Relaxed point defects in Al3O3N (R-3m)

Each is one defect in a periodic cell, named by the atoms that it adds and removes. Nearby atoms may have rearranged, and its site needn't be the most stable one. Unless it was free, the lattice is the bulk crystal's, which may come from another functional.

One interstitial N atom (Al36N13O36, charge +1), loosely relaxed in r2SCAN:
85
Lattice="5.6169 -6.4859 -4.6515 -2.8085 8.1074 -4.6515 5.6169 6.4859 4.6515" pbc="T T T"
O 2.795 3.167 -8.088
Al 2.858 -0.006 -6.962
Al 4.263 2.437 -6.946
Al 0.082 5.019 -6.854
Al 1.551 2.379 -6.822
N 2.899 1.596 -5.919
O 4.166 -0.849 -5.813
O 5.638 1.724 -5.797
O 1.354 3.995 -5.814
O 4.312 4.022 -5.792
Al 5.633 0.015 -5.122
Al 2.85 4.886 -5.111
Al 2.846 -1.599 -4.644
Al 0.017 3.248 -4.627
Al 5.642 3.265 -4.636
Al -2.787 8.119 -4.638
Al 2.824 8.101 -4.642
Al 5.605 -3.217 -4.159
Al 5.611 6.517 -4.155
Al 2.849 1.634 -4.115
Al 0.007 6.512 -4.124
N 5.34 9.172 -3.6
O 7.108 -2.384 -3.486
O 4.203 -2.25 -3.461
O 2.818 -0.061 -3.465
O 1.335 2.47 -3.492
O 4.314 2.501 -3.471
O 6.966 2.508 -3.485
O 0.005 4.781 -3.507
O 5.634 4.802 -3.486
O 4.063 7.235 -3.461
O 1.476 7.349 -3.467
O -1.472 7.365 -3.471
O 2.863 9.63 -3.474
O 7.1 7.396 -3.444
N 5.64 0.047 -3.321
N 2.795 4.832 -3.307
N 8.453 4.895 -3.348
N 0.017 9.742 -3.307
Al 1.428 -0.773 -2.31
Al 7.028 -0.807 -2.336
Al 4.245 -0.738 -2.319
Al 0.03 1.618 -2.331
Al 5.634 1.655 -2.319
Al 1.411 4.038 -2.299
Al -1.391 4.072 -2.337
Al 4.226 4.066 -2.309
Al 7.033 4.092 -2.339
Al 2.775 6.446 -2.319
Al 1.399 8.916 -2.309
Al 0.016 11.366 -2.312
Al 4.13 8.802 -2.2
N 8.441 -1.602 -1.318
N 2.834 -1.538 -1.275
N -0.008 3.235 -1.328
N 5.641 3.275 -1.315
N 2.761 8.067 -1.286
O 6.939 0.79 -1.221
O 9.955 0.75 -1.192
O 8.425 3.362 -1.226
O 7.13 5.651 -1.154
O 5.658 8.21 -1.177
O 1.36 10.501 -1.157
O 4.359 10.472 -1.237
O 5.629 -1.522 -1.149
O 1.341 0.788 -1.137
O 4.312 0.795 -1.137
O 2.818 3.331 -1.139
O 1.477 5.617 -1.145
O 4.143 5.637 -1.143
Al 8.474 1.618 -0.729
Al 2.827 1.634 -0.464
Al 5.638 6.463 -0.48
Al 2.835 11.358 -0.503
Al 2.82 4.862 0.013
Al 5.644 3.247 0.495
Al 2.794 8.098 0.51
N 8.832 2.139 1.067
O 4.293 8.961 1.139
O 4.163 4.096 1.17
O 7.162 4.076 1.176
O 2.83 6.401 1.171
N 5.645 6.478 1.325
Al 4.242 5.658 2.32
O 5.649 4.96 3.502

One interstitial N atom (Al36N13O36, charge +3), loosely relaxed in r2SCAN:
85
Lattice="5.6169 -6.4859 -4.6515 -2.8085 8.1074 -4.6515 5.6169 6.4859 4.6515" pbc="T T T"
O 2.704 3.146 -8.116
Al 2.849 -0.009 -6.959
Al 4.222 2.414 -6.969
Al 1.537 2.336 -6.782
Al -0.01 5.064 -6.783
N 2.883 1.578 -5.908
O 1.275 3.99 -5.862
O 4.155 -0.843 -5.806
O 5.621 1.722 -5.761
O 4.239 4.002 -5.833
Al 5.625 -0.004 -5.125
Al 2.792 4.859 -5.131
Al 5.514 3.292 -4.697
Al 2.817 -1.613 -4.641
Al 0.001 3.234 -4.622
Al 2.786 8.079 -4.638
Al 5.578 -3.251 -4.184
Al 5.601 6.479 -4.176
Al 2.838 1.595 -4.108
Al -0.026 6.525 -4.104
O 7.069 -2.425 -3.505
O 2.794 -0.106 -3.461
O 1.335 2.464 -3.515
O 4.336 2.469 -3.481
O 5.633 4.744 -3.502
O -0.002 4.78 -3.527
O 1.477 7.332 -3.468
O -1.516 7.365 -3.471
O 7.043 7.402 -3.462
O 2.872 9.617 -3.452
O 4.068 -2.465 -3.439
N 8.43 4.901 -3.355
O 4.162 7.386 -3.45
N 5.576 -0.034 -3.324
N 2.818 4.835 -3.327
N 5.792 9.554 -3.334
N -0.014 9.709 -3.312
O 7.217 2.303 -3.179
Al 6.955 -0.908 -2.336
Al 1.374 -0.76 -2.301
Al 4.19 -0.779 -2.294
Al 5.552 1.586 -2.307
Al 1.415 4.026 -2.314
Al 4.221 4.038 -2.296
Al -1.366 4.128 -2.341
Al 7.015 4.127 -2.327
Al 2.759 6.423 -2.321
Al 1.356 8.891 -2.303
Al 4.053 8.793 -2.159
Al 8.24 1.719 -1.557
N 8.401 -1.661 -1.333
O 9.801 0.806 -1.276
N -0.011 3.241 -1.349
N 5.655 3.23 -1.319
N 2.709 8.028 -1.303
O 4.316 10.457 -1.263
N 2.77 -1.507 -1.248
O 6.857 0.65 -1.212
O 2.814 3.307 -1.161
O 8.473 3.456 -1.238
O 1.469 5.598 -1.154
O 4.129 5.619 -1.157
O 7.103 5.651 -1.157
O 5.599 8.204 -1.194
O 5.563 -1.566 -1.141
O 1.265 0.791 -1.135
O 4.267 0.778 -1.132
O 1.316 10.451 -1.12
Al 2.776 1.613 -0.472
Al 5.613 6.446 -0.485
Al 2.772 11.367 -0.504
Al 11.172 0.021 0
Al 2.794 4.826 0
N 8.07 1.829 0.402
Al 2.855 8.014 0.441
Al 5.616 3.226 0.495
O 4.281 8.946 1.126
O 7.134 4.031 1.202
O 4.132 4.064 1.16
O 2.799 6.36 1.173
N 5.607 6.472 1.317
Al 2.79 3.228 2.308
Al 4.197 5.63 2.31
Al 5.619 8.108 2.313
O 5.583 4.97 3.499

One interstitial N atom (Al36N13O36, charge -1), loosely relaxed in r2SCAN:
85
Lattice="5.6169 -6.4859 -4.6515 -2.8085 8.1074 -4.6515 5.6169 6.4859 4.6515" pbc="T T T"
Al 1.397 2.503 -7.013
Al 4.262 2.541 -7.014
N 2.838 2.225 -5.881
O 4.204 -1.21 -5.756
O 5.697 1.854 -5.841
O 1.268 4.074 -5.827
O 4.397 4.179 -5.81
N 3.418 0.836 -5.64
Al 5.275 0.16 -5.172
Al 2.814 4.812 -5.151
Al 0.019 3.229 -4.658
Al 5.632 3.308 -4.667
Al 5.596 -3.192 -4.21
Al 0.003 6.474 -4.155
Al 5.624 6.504 -4.168
Al 2.83 1.605 -4.114
O 5.62 -4.906 -3.564
O 4.109 -2.42 -3.462
O 7.08 -2.353 -3.507
O 1.322 2.444 -3.493
O 4.3 2.512 -3.476
O 6.933 2.486 -3.507
O -0.014 4.757 -3.499
O 5.635 4.807 -3.483
O 4.135 7.341 -3.507
O -1.477 7.37 -3.491
O 1.468 7.356 -3.5
O 2.809 9.645 -3.509
O 2.752 -0.133 -3.381
O 7.148 7.344 -3.416
N 5.555 0.016 -3.339
N 8.438 4.788 -3.342
N 2.791 4.868 -3.332
N 5.6 9.714 -3.34
N 0.028 9.795 -3.349
Al 6.98 -0.792 -2.352
Al 8.463 6.35 -2.388
Al 4.179 -0.826 -2.307
Al 0.032 1.593 -2.344
Al 5.582 1.624 -2.34
Al 7.007 4.012 -2.314
Al 1.375 4.078 -2.32
Al 4.194 4.067 -2.327
Al 2.754 6.487 -2.323
Al 4.218 8.9 -2.337
Al 1.424 8.966 -2.334
Al 5.597 11.349 -2.323
N 0.032 3.164 -1.355
N 2.821 8.12 -1.351
N 2.778 -1.648 -1.299
N 8.432 -1.551 -1.335
N 5.584 3.236 -1.33
O 5.599 -1.541 -1.163
O 1.338 0.749 -1.157
O 6.912 0.763 -1.171
O 9.907 0.756 -1.155
O 8.377 3.247 -1.177
O 2.793 3.35 -1.164
O 4.116 5.644 -1.162
O 7.061 5.563 -1.167
O 1.423 5.664 -1.184
O 5.652 8.174 -1.166
O 4.29 10.472 -1.168
O 1.375 10.559 -1.18
O 4.263 0.767 -1.149
Al 2.796 1.645 -0.499
Al 8.405 1.582 -0.498
Al 5.613 6.465 -0.49
Al 2.841 11.349 -0.498
Al 0.016 0.025 0.002
Al 5.602 -0.011 -0.012
Al 8.409 4.849 0.009
Al 2.746 4.911 -0.026
Al 5.589 3.245 0.476
Al 2.778 8.109 0.456
O 4.122 4.133 1.144
O 2.784 6.422 1.144
O 4.286 8.923 1.132
O 7.072 4.069 1.166
N 5.614 6.466 1.327
Al 2.836 3.308 2.32
Al 4.2 5.705 2.313
Al 4.21 10.422 2.334
Al 7.012 5.654 2.351
O 5.615 4.957 3.517

One interstitial N atom (Al36N13O36, charge -3), loosely relaxed in r2SCAN:
85
Lattice="5.6169 -6.4859 -4.6515 -2.8085 8.1074 -4.6515 5.6169 6.4859 4.6515" pbc="T T T"
Al 2.879 0.045 -7.029
Al 1.485 2.56 -6.989
Al 3.906 2.943 -7.017
N 2.524 4.371 -6.981
Al 4.208 -2.422 -6.907
Al 0.605 4.847 -6.949
N 2.85 1.686 -6.027
O 4.128 -0.798 -5.836
O 5.718 1.68 -5.721
O 4.487 4.064 -5.627
O 1.086 3.942 -5.388
Al 2.773 4.846 -5.247
Al 5.619 0.001 -5.132
Al 5.671 3.193 -4.633
Al 2.784 1.679 -4.193
Al 0.025 6.393 -4.207
Al 5.613 6.477 -4.161
Al 5.619 -3.279 -4.053
O 5.697 -5.219 -3.903
O 4.094 -2.169 -3.681
O -1.47 7.143 -3.631
O 7.184 -2.307 -3.534
O 2.799 -0.014 -3.528
O 4.289 2.473 -3.478
O 6.963 2.485 -3.467
O 1.46 7.345 -3.505
O 7.101 7.278 -3.521
O 4.155 7.371 -3.487
O 2.795 9.658 -3.491
O 1.308 2.422 -3.408
O -0.058 4.767 -3.373
O 5.637 4.79 -3.448
N 5.65 0.05 -3.308
N 8.413 4.842 -3.297
N 2.8 4.87 -3.35
N -0.063 9.765 -3.288
N 5.648 9.787 -3.287
Al 4.228 -0.74 -2.368
Al 4.201 4.052 -2.355
Al 2.803 6.484 -2.351
Al 7.024 -0.813 -2.317
Al 0.026 1.581 -2.259
Al 5.629 1.646 -2.297
Al 1.379 4.038 -2.333
Al 7.017 4.083 -2.314
Al 1.328 8.873 -2.3
Al 4.218 8.977 -2.286
Al 0.052 11.386 -2.285
N 2.894 -1.675 -1.393
N 8.451 -1.59 -1.328
O 1.403 0.659 -1.255
N -0.001 3.22 -1.271
N 5.609 3.264 -1.331
N 2.8 8.083 -1.344
O 9.877 0.717 -1.225
O 2.809 3.318 -1.166
O 8.413 3.343 -1.154
O 1.48 5.626 -1.168
O 4.129 5.617 -1.165
O 7.097 5.681 -1.183
O 1.365 10.484 -1.155
O 5.654 -1.402 -1.105
O 4.279 0.81 -1.141
O 6.974 0.825 -1.132
O 5.576 8.154 -1.145
O 4.171 10.383 -1.047
Al 2.755 1.605 -0.471
Al 8.482 1.639 -0.465
Al 5.607 6.482 -0.494
Al 2.81 11.31 -0.456
Al 2.863 14.38 -0.075
Al 5.626 0.039 0.018
Al 2.81 4.864 -0.019
Al 8.371 4.927 -0.028
Al 5.449 9.641 0.084
Al 5.632 3.259 0.482
Al 2.789 8.098 0.473
O 7.041 4.181 1.049
O 4.15 4.1 1.147
O 2.817 6.412 1.136
O 4.237 8.913 1.235
N 5.612 6.48 1.311
Al 7.053 5.602 2.255
Al 4.207 5.693 2.28
O 5.625 4.863 3.413

One interstitial N atom (Al36N13O36, charge +2, atomic moments summing to 0.7 μB), loosely relaxed in r2SCAN:
85
Lattice="5.6169 -6.4859 -4.6515 -2.8085 8.1074 -4.6515 5.6169 6.4859 4.6515" pbc="T T T"
O 2.729 3.146 -8.134
Al 2.829 -0.004 -6.969
Al 4.207 2.42 -6.984
Al 1.501 2.356 -6.857
Al -0.035 5.007 -6.807
N 2.854 1.594 -5.935
O 4.155 -0.833 -5.808
O 5.62 1.72 -5.766
O 1.278 3.994 -5.841
O 4.241 4.002 -5.83
Al 5.628 -0.005 -5.13
Al 2.785 4.853 -5.129
Al 5.52 3.286 -4.694
Al 2.816 -1.61 -4.643
Al -0.001 3.234 -4.62
Al 2.787 8.079 -4.636
Al 5.575 -3.259 -4.185
Al 5.604 6.487 -4.177
Al 2.829 1.599 -4.133
Al -0.027 6.516 -4.121
O 7.073 -2.426 -3.509
O 2.8 -0.1 -3.47
O 1.338 2.467 -3.507
O 4.33 2.464 -3.489
O 5.632 4.744 -3.502
O 0.003 4.782 -3.511
O 1.472 7.325 -3.472
O -1.513 7.36 -3.48
O 4.153 7.374 -3.46
O 7.055 7.383 -3.477
O 4.075 -2.457 -3.45
O 2.833 9.615 -3.443
N 5.58 -0.041 -3.329
N 2.82 4.836 -3.321
N 8.427 4.901 -3.347
N -0.012 9.708 -3.309
O 7.192 2.316 -3.195
N 5.654 9.641 -3.194
Al 6.964 -0.906 -2.342
Al 4.192 -0.8 -2.302
Al 0.014 1.613 -2.343
Al 5.568 1.581 -2.315
Al 1.413 4.032 -2.313
Al 4.224 4.035 -2.3
Al -1.374 4.129 -2.342
Al 7.023 4.113 -2.328
Al 2.784 6.442 -2.326
Al 1.368 8.892 -2.309
Al 4.078 8.845 -2.173
Al 8.288 1.697 -1.435
N 8.408 -1.658 -1.337
N 2.777 -1.538 -1.266
O 9.849 0.777 -1.28
N -0.011 3.24 -1.349
N 5.651 3.225 -1.323
N 2.731 8.042 -1.3
O 6.855 0.641 -1.222
O 2.815 3.306 -1.16
O 8.472 3.463 -1.237
O 1.479 5.605 -1.156
O 4.132 5.615 -1.159
O 7.097 5.65 -1.157
O 5.596 8.204 -1.177
O 4.275 10.482 -1.176
O 5.571 -1.572 -1.145
O 1.286 0.783 -1.145
O 4.269 0.769 -1.138
O 1.31 10.453 -1.119
Al 2.785 1.609 -0.47
Al 5.613 6.458 -0.49
Al 2.769 11.366 -0.488
Al 11.173 0.019 -0.013
Al 2.803 4.826 -0.001
N 8.053 1.826 0.391
Al 5.64 3.214 0.493
Al 2.854 8.028 0.455
O 4.286 8.943 1.146
O 4.141 4.06 1.155
O 7.119 4.063 1.21
O 2.806 6.358 1.168
N 5.617 6.471 1.309
Al 2.797 3.227 2.308
Al 4.212 5.629 2.301
Al 6.995 5.706 2.339
O 5.586 4.962 3.495

One interstitial N atom (Al36N13O36, charge -2, atomic moments summing to 0.7 μB), loosely relaxed in r2SCAN:
85
Lattice="5.6169 -6.4859 -4.6515 -2.8085 8.1074 -4.6515 5.6169 6.4859 4.6515" pbc="T T T"
Al 2.897 0.025 -7.026
Al 3.962 2.855 -6.984
N 2.657 4.616 -6.97
Al 0.472 4.853 -6.975
Al 4.212 -2.433 -6.933
N 2.831 1.676 -6.019
O 4.141 -0.803 -5.85
O 5.692 1.688 -5.738
O 1.177 3.831 -5.57
O 4.486 4.034 -5.609
Al 2.806 4.864 -5.194
Al 5.623 0.005 -5.133
Al 5.687 3.19 -4.622
Al 2.799 1.669 -4.181
Al 0.018 6.43 -4.193
Al 5.593 6.46 -4.164
Al 5.602 -3.261 -4.103
O 5.566 -5.186 -3.748
O 4.064 -2.196 -3.695
O -1.478 7.201 -3.605
O 7.176 -2.302 -3.544
O 2.794 -0.021 -3.51
O 4.293 2.469 -3.468
O 6.969 2.481 -3.466
O 7.076 7.263 -3.498
O 1.457 7.356 -3.497
O 4.148 7.371 -3.482
O 2.792 9.662 -3.489
O 1.312 2.434 -3.436
O -0.024 4.753 -3.445
O 5.641 4.784 -3.446
N 5.642 0.042 -3.309
N 8.429 4.843 -3.311
N 2.8 4.873 -3.339
N -0.072 9.765 -3.294
N 5.655 9.765 -3.299
Al 4.231 -0.756 -2.362
Al 7.025 -0.803 -2.317
Al 0.021 1.586 -2.286
Al 5.626 1.643 -2.294
Al 1.391 4.041 -2.332
Al 4.209 4.051 -2.347
Al 7.026 4.076 -2.317
Al 2.802 6.494 -2.342
Al 6.968 8.816 -2.334
Al 1.33 8.88 -2.3
Al 4.191 8.979 -2.299
Al 0.042 11.381 -2.288
N 2.891 -1.67 -1.373
N 8.443 -1.597 -1.327
N 0.003 3.221 -1.298
N 5.616 3.265 -1.326
N 2.797 8.096 -1.336
O 1.367 0.693 -1.199
O 9.889 0.725 -1.209
O 2.809 3.324 -1.17
O 8.416 3.338 -1.168
O 1.478 5.63 -1.175
O 4.125 5.619 -1.164
O 7.102 5.672 -1.179
O 5.571 8.122 -1.167
O 1.373 10.487 -1.161
O 5.658 -1.394 -1.088
O 4.275 0.81 -1.138
O 6.969 0.825 -1.137
O 4.222 10.414 -1.084
Al 2.77 1.622 -0.473
Al 8.469 1.638 -0.48
Al 5.604 6.455 -0.486
Al 2.826 11.317 -0.471
Al 2.84 14.443 -0.055
Al 5.623 0.049 0.02
Al 2.813 4.87 -0.015
Al 8.363 4.927 -0.033
Al 5.508 9.66 0.052
Al 5.633 3.262 0.486
Al 2.801 8.1 0.477
O 7.061 4.156 1.084
O 2.824 6.416 1.143
O 4.151 4.101 1.151
O 4.265 8.922 1.201
N 5.62 6.474 1.32
Al 7.047 5.61 2.279
Al 4.21 5.686 2.291
O 5.627 4.889 3.441

One interstitial Al atom (Al37N12O36, charge +3), loosely relaxed in r2SCAN:
85
Lattice="5.6169 -6.4859 -4.6515 -2.8085 8.1074 -4.6515 5.6169 6.4859 4.6515" pbc="T T T"
O 2.798 2.994 -8.11
Al 4.21 2.475 -6.99
N 2.86 1.557 -5.935
O 4.179 -0.917 -5.755
O 5.624 1.839 -5.849
O 1.319 3.958 -5.809
O 4.28 4.038 -5.815
Al 5.514 0.255 -5.231
Al 2.795 4.853 -5.149
Al 5.611 3.299 -4.663
Al 2.737 8.069 -4.662
Al -2.746 7.975 -4.598
Al 5.785 -1.944 -4.461
Al 4.568 -4.093 -4.443
Al 5.629 6.462 -4.153
Al 2.792 1.591 -4.132
Al 0.019 6.442 -4.147
O 4.195 -2.463 -3.581
O 7.202 -2.315 -3.479
O 2.803 -0.133 -3.472
O 4.287 2.437 -3.504
O 6.916 2.428 -3.503
O 0.001 4.726 -3.457
O 5.603 4.762 -3.484
O -1.443 7.268 -3.451
O 1.478 7.325 -3.489
O 7.104 7.277 -3.456
O 4.156 7.364 -3.522
O 2.859 9.622 -3.522
N 5.584 -0.167 -3.445
O 1.32 2.458 -3.44
N 5.738 9.757 -3.414
N 8.417 4.82 -3.302
N 2.793 4.872 -3.315
N 0.017 9.747 -3.33
Al 5.554 1.604 -2.366
Al 2.845 6.5 -2.362
Al 4.168 -0.816 -2.278
Al 7.055 -0.835 -2.299
Al 0.025 1.593 -2.32
Al 1.42 4.031 -2.334
Al 4.202 4.04 -2.325
Al 6.986 4.033 -2.34
Al 8.424 6.445 -2.312
Al 7.051 8.814 -2.256
Al 4.216 8.887 -2.334
Al 1.423 8.957 -2.341
Al 5.582 11.322 -2.27
N 2.806 -1.666 -1.317
N 8.455 -1.591 -1.306
N 5.615 3.211 -1.331
N 2.798 8.087 -1.337
O 5.591 -1.55 -1.183
O 6.803 0.697 -1.246
O 4.243 0.753 -1.202
N -0.053 3.243 -1.188
O 2.789 3.352 -1.16
O 4.127 5.636 -1.161
O 5.62 8.173 -1.174
O 4.295 10.449 -1.177
O 1.34 10.518 -1.158
O 1.301 0.744 -1.134
O 8.453 3.246 -1.1
O 1.315 5.569 -1.052
O 7.09 5.595 -1.142
O 9.881 0.894 -1.036
Al 8.153 1.508 -0.558
Al 2.764 1.643 -0.474
Al 5.611 6.468 -0.468
Al 2.812 11.323 -0.476
Al 2.909 4.877 0.026
Al 8.35 4.858 0.013
Al 5.62 9.697 0.01
Al 5.612 3.228 0.482
Al 2.812 8.102 0.481
O 4.178 4.1 1.169
O 7.108 4.057 1.175
O 2.83 6.42 1.183
O 4.31 8.942 1.189
N 5.615 6.473 1.355
Al 2.812 3.252 2.324
Al 4.232 5.636 2.324
Al 7.016 5.651 2.348
Al 4.193 10.505 2.291
O 5.622 4.932 3.513

O in place of one Al atom (Al35N12O37, charge +1), loosely relaxed in r2SCAN:
84
Lattice="5.6169 -6.4859 -4.6515 -2.8085 8.1074 -4.6515 5.6169 6.4859 4.6515" pbc="T T T"
O 2.809 3.107 -8.033
Al 4.354 2.517 -7.098
O 4.091 -0.8 -5.832
O 5.546 1.714 -5.844
O 1.358 3.935 -5.828
O 4.26 3.947 -5.841
N 2.827 1.606 -5.673
Al 5.6 0.002 -5.131
Al 2.806 4.847 -5.126
Al -0.009 3.243 -4.63
Al 5.627 3.249 -4.642
O 2.812 1.624 -4.502
Al 5.606 6.495 -4.151
Al 5.63 -3.239 -4.129
Al 0.007 6.492 -4.135
O 4.142 -2.453 -3.472
O 7.112 -2.402 -3.481
O 6.972 2.464 -3.506
O -0.041 4.81 -3.477
O 5.656 4.816 -3.496
O 1.473 7.355 -3.489
O 4.14 7.357 -3.493
O 2.803 9.635 -3.501
O 2.809 -0.285 -3.424
O 1.173 2.577 -3.415
O 4.442 2.576 -3.436
N 8.424 4.797 -3.369
O -1.523 7.368 -3.382
O 7.137 7.372 -3.384
N 0.064 9.77 -3.388
N 5.547 9.755 -3.371
N 5.623 -0.026 -3.331
N 2.808 4.891 -3.324
Al 5.603 1.609 -2.358
Al 7.018 4.016 -2.354
Al 8.421 6.33 -2.433
Al 1.43 8.926 -2.351
Al 6.88 9 -2.436
Al 1.41 -0.805 -2.334
Al 4.209 -0.818 -2.338
Al 7.016 -0.815 -2.325
Al 0.01 1.623 -2.335
Al 1.408 4.062 -2.332
Al 4.211 4.064 -2.345
Al 2.81 6.485 -2.319
Al 4.181 8.923 -2.342
N 2.79 -1.651 -1.292
N 8.429 -1.622 -1.312
N -0.025 3.257 -1.289
N 5.637 3.258 -1.321
N 2.806 8.109 -1.331
O 5.615 -1.555 -1.155
O 4.299 0.758 -1.17
O 6.938 0.761 -1.172
O 8.418 3.346 -1.169
O 2.812 3.356 -1.161
O 1.47 5.644 -1.153
O 4.152 5.65 -1.151
O 7.137 5.689 -1.178
O 5.691 8.195 -1.178
O 1.319 10.486 -1.181
O 4.295 10.476 -1.165
O 1.319 0.769 -1.114
O 9.9 0.767 -1.116
Al 2.833 1.641 -0.561
Al 8.395 1.635 -0.525
Al 5.635 6.49 -0.463
Al 2.808 11.325 -0.52
Al 5.612 -0.008 -0.019
Al 8.418 4.846 0.02
Al 2.813 4.874 -0.008
Al 5.6 3.233 0.488
Al 2.806 8.089 0.483
O 4.143 4.109 1.164
O 7.063 4.062 1.168
O 2.809 6.39 1.165
O 4.256 8.946 1.164
N 5.609 6.482 1.348
Al 2.844 3.268 2.307
Al 8.386 3.253 2.316
Al 4.21 5.682 2.328
Al 4.208 10.5 2.311
O 5.609 4.95 3.536
Al 5.616 6.487 4.643

O in place of one Al atom (Al35N12O37, charge -1, atomic moments summing to 1.6 μB), loosely relaxed in r2SCAN:
84
Lattice="5.6169 -6.4859 -4.6515 -2.8085 8.1074 -4.6515 5.6169 6.4859 4.6515" pbc="T T T"
O 2.805 3.135 -8.103
Al 4.295 2.487 -7.057
N 2.807 1.628 -6.053
O 4.103 -0.817 -5.82
O 5.579 1.712 -5.835
O 1.336 3.964 -5.819
O 4.269 3.984 -5.833
Al 5.577 0.012 -5.109
Al 2.796 4.828 -5.104
O 2.796 1.619 -4.799
Al 2.795 8.099 -4.656
Al 2.799 -1.618 -4.611
Al -0.003 3.235 -4.61
Al 5.608 3.244 -4.619
Al 5.607 6.503 -4.157
Al 5.617 -3.238 -4.133
Al -0.003 6.487 -4.132
O 4.145 -2.458 -3.454
O 7.101 -2.397 -3.473
O 6.987 2.478 -3.486
O -0.053 4.821 -3.457
O 5.656 4.836 -3.484
O -1.506 7.36 -3.452
O 1.469 7.351 -3.477
O 4.132 7.352 -3.486
O 7.11 7.361 -3.46
O 2.796 9.632 -3.48
O 2.805 -0.304 -3.415
O 1.144 2.588 -3.416
O 4.462 2.591 -3.429
N 0.034 9.755 -3.361
N 5.618 -0.017 -3.306
N 8.419 4.828 -3.337
N 2.8 4.887 -3.3
N 5.567 9.739 -3.34
Al 8.418 6.391 -2.393
Al 6.929 8.967 -2.396
Al 1.434 -0.802 -2.339
Al 4.173 -0.812 -2.333
Al 7.004 -0.812 -2.31
Al 0.025 1.648 -2.343
Al 5.576 1.642 -2.35
Al 1.387 4.027 -2.332
Al 4.216 4.029 -2.34
Al 7.008 4.041 -2.317
Al 9.824 4.036 -2.308
Al 2.802 6.479 -2.303
Al 1.41 8.918 -2.327
Al 4.191 8.913 -2.318
Al 5.592 11.356 -2.308
N 2.795 -1.66 -1.268
N 8.421 -1.618 -1.316
N -0.037 3.257 -1.271
N 5.637 3.261 -1.286
N 2.799 8.105 -1.318
O 7.116 5.669 -1.169
O 5.643 8.189 -1.175
O 1.318 10.49 -1.16
O 5.613 -1.557 -1.135
O 1.32 0.766 -1.127
O 4.29 0.759 -1.146
O 6.936 0.764 -1.15
O 9.89 0.769 -1.13
O 2.805 3.348 -1.143
O 8.414 3.35 -1.142
O 1.461 5.645 -1.135
O 4.143 5.648 -1.135
O 4.284 10.47 -1.143
Al 2.818 1.634 -0.538
Al 8.4 1.639 -0.5
Al 5.643 6.495 -0.451
Al 2.807 11.335 -0.491
Al 2.804 4.87 0.001
Al 5.602 3.234 0.506
Al 2.8 8.093 0.496
O 7.06 4.042 1.195
O 4.129 4.1 1.177
O 2.801 6.39 1.171
O 4.23 8.957 1.177
N 5.601 6.479 1.356
Al 2.817 3.257 2.327
Al 4.208 5.683 2.334
O 5.604 4.946 3.524
Al 5.614 6.492 4.632

O in place of one Al atom (Al35N12O37, charge -5), loosely relaxed in r2SCAN:
84
Lattice="5.6169 -6.4859 -4.6515 -2.8085 8.1074 -4.6515 5.6169 6.4859 4.6515" pbc="T T T"
O 2.834 1.741 -8.504
O 2.818 3.867 -7.484
Al 4.067 2.372 -7.32
Al 4.206 -2.399 -6.95
Al 0.003 4.845 -6.957
Al 5.609 4.852 -6.98
N 2.808 1.626 -6.001
O 4.16 -0.996 -5.695
O 5.752 1.739 -5.712
O 1.18 4.07 -5.703
O 4.434 4.076 -5.708
Al 5.558 0.023 -5.255
Al 2.803 4.74 -5.345
Al 5.634 3.21 -4.671
Al 2.778 1.596 -4.211
Al 5.513 6.397 -4.166
Al 5.601 -3.094 -4.119
Al 0.106 6.391 -4.139
O 7.159 -2.301 -3.552
O 4.07 7.338 -3.556
O 4.06 -2.334 -3.483
O 2.809 -0.086 -3.506
O 4.274 2.434 -3.491
O 1.328 2.468 -3.506
O 6.979 2.482 -3.473
O 0.011 4.689 -3.472
O 5.605 4.684 -3.496
O 1.553 7.344 -3.549
O 2.811 9.644 -3.518
N 5.613 0 -3.376
N 2.811 4.84 -3.413
N 8.421 4.914 -3.36
N -0.013 9.724 -3.369
N 5.64 9.708 -3.366
O -0.948 7.042 -2.964
O 6.596 7.045 -3.026
Al 8.433 6.717 -2.776
Al 7.18 8.847 -2.686
Al 4.181 -0.8 -2.36
Al 7.037 -0.794 -2.38
Al 5.621 1.614 -2.361
Al 1.408 4.011 -2.364
Al 4.204 4.026 -2.374
Al 2.807 6.469 -2.389
Al 7.015 4.113 -2.303
Al 1.377 8.89 -2.327
Al 4.259 8.878 -2.321
Al 1.355 -0.784 -2.215
Al -0.003 1.564 -2.21
O 1.503 0.865 -1.385
O 9.722 0.86 -1.391
N 2.812 8.089 -1.362
N 2.801 -1.612 -1.3
N 8.42 -1.613 -1.34
N 0.012 3.226 -1.285
N 5.595 3.21 -1.339
O 5.618 -1.551 -1.231
O 4.312 0.759 -1.179
O 6.92 0.76 -1.187
O 8.396 3.33 -1.182
O 2.825 3.354 -1.191
O 1.482 5.629 -1.229
O 4.138 5.626 -1.214
O 1.358 10.479 -1.19
O 4.264 10.469 -1.188
O 5.489 8.2 -1.058
O 7.025 5.496 -1.037
Al 2.807 1.623 -0.541
Al 8.423 1.626 -0.539
Al 5.648 6.502 -0.523
Al 2.816 11.346 -0.537
Al 5.618 -0.006 -0.039
Al 2.841 4.898 -0.03
Al 8.388 4.893 -0.001
Al 5.607 9.677 0.004
Al 5.626 3.261 0.487
Al 2.835 8.114 0.467
O 4.118 4.081 1.107
O 2.794 6.409 1.091
O 7.114 4.046 1.168
O 4.255 9.014 1.158
N 5.608 6.48 1.312
Al 4.265 5.704 2.43
O 5.608 4.769 3.29
